Relaxed structures from a DFT study of the aqueous cleavage of the Si-H bond of Si(OSiH3)3-H (a cluster model of silicon's native oxide) by F⁻; 3 further explicit waters

They can include metastable forms and fragments. Learned potentials proposed many of the starting structures.

The reactants' complex (1 F, 16 H, 6 O and 4 Si atoms, charge -1, singlet), relaxed in B3LYP-D4 in a continuum of water:
27
pbc="F F F"
Si -0.664 1.695 2.504
O -0.298 1.447 0.903
Si -0.999 1.135 -0.54
O -1.935 -0.17 -0.41
Si -2.617 -1.636 -0.705
O 0.188 0.845 -1.622
Si 1.385 1.593 -2.498
H -1.801 2.292 -0.961
F 2.172 -1.858 0.72
O 0.876 -2.065 -1.525
O 2.608 0.708 0.748
O 0.188 -1.997 2.382
H 0.558 1.425 3.289
H -1.761 0.789 2.914
H -1.085 3.104 2.688
H -2.351 -2.05 -2.101
H -2.055 -2.631 0.238
H -4.077 -1.517 -0.486
H 1.87 2.786 -1.767
H 2.478 0.619 -2.696
H 0.826 2.002 -3.808
H 0.58 -1.155 -1.687
H 1.384 -2.001 -0.67
H 2.463 -0.278 0.735
H 1.71 1.073 0.786
H -0.588 -2.203 1.842
H 0.945 -1.952 1.732

The products' complex (1 F, 16 H, 6 O and 4 Si atoms, charge -1, singlet), relaxed in B3LYP-D4 in a continuum of water:
27
pbc="F F F"
Si -1.865 1.766 2.334
O -1.402 0.934 0.995
Si 0.047 0.746 0.179
O 1.098 -0.466 0.637
Si 2.306 -0.568 1.744
O -0.703 -0.292 -1.005
Si -2.287 -0.491 -1.367
H -0.491 -2.818 0.53
F 0.813 1.829 1.357
O 0.496 1.827 -1.034
O 1.057 -1.894 -2.31
O 1.92 0.678 -3.163
H -1.679 3.229 2.174
H -3.313 1.496 2.523
H -1.141 1.311 3.547
H 1.814 -0.347 3.126
H 3.408 0.385 1.459
H 2.849 -1.947 1.656
H -2.973 0.801 -1.63
H -2.351 -1.308 -2.607
H -3.036 -1.215 -0.308
H 1.67 -2.263 -1.657
H 1.423 1.141 -2.452
H -0.789 -3.492 0.719
H 1.734 -0.267 -2.978
H 0.987 2.589 -0.692
H 0.41 -1.366 -1.776

An intermediate (1 F, 16 H, 6 O and 4 Si atoms, charge -1, singlet), relaxed in B3LYP-D4 in a continuum of water:
27
pbc="F F F"
Si 1.26 1.587 3.239
O 0.899 0.485 2.074
Si 1.138 0.417 0.415
O 0.208 -1.075 0.293
Si -0.983 -1.66 1.256
O 0.025 1.27 -0.523
Si -0.007 2.859 -0.976
H 2.3 -0.241 -0.223
F 2.142 1.884 0.517
O -1.56 -2.424 -2.95
O 0.893 -2.67 -1.768
O -2.232 -0.011 -1.67
H 0.66 1.085 4.501
H 0.68 2.92 2.942
H 2.724 1.725 3.44
H -0.443 -2.261 2.504
H -1.975 -0.622 1.634
H -1.687 -2.732 0.506
H 1.134 3.214 -1.853
H -0.044 3.772 0.191
H -1.262 3.04 -1.748
H -2.1 -3.152 -2.606
H -0.658 -2.576 -2.569
H 0.697 -2.063 -1.006
H 1.59 -2.225 -2.272
H -1.409 0.315 -1.252
H -1.989 -0.861 -2.098

A reactant or product on its own (10 H, 3 O and 4 Si atoms, singlet), relaxed in B3LYP-D4 in a continuum of water:
17
pbc="F F F"
Si 1.276 -0.475 -2.249
O 0.045 0.48 -1.705
Si -1.075 0.769 -0.561
O -0.399 1.595 0.669
Si 0.95 1.862 1.581
O -1.669 -0.642 -0.009
Si -1.509 -1.902 1.044
H 1.302 -1.741 -1.478
H 2.558 0.246 -2.074
H 1.051 -0.76 -3.684
H -2.163 1.56 -1.137
H 2.108 1.162 0.973
H 0.714 1.347 2.949
H 1.207 3.319 1.628
H -1.102 -3.111 0.291
H -2.815 -2.134 1.702
H -0.48 -1.574 2.061
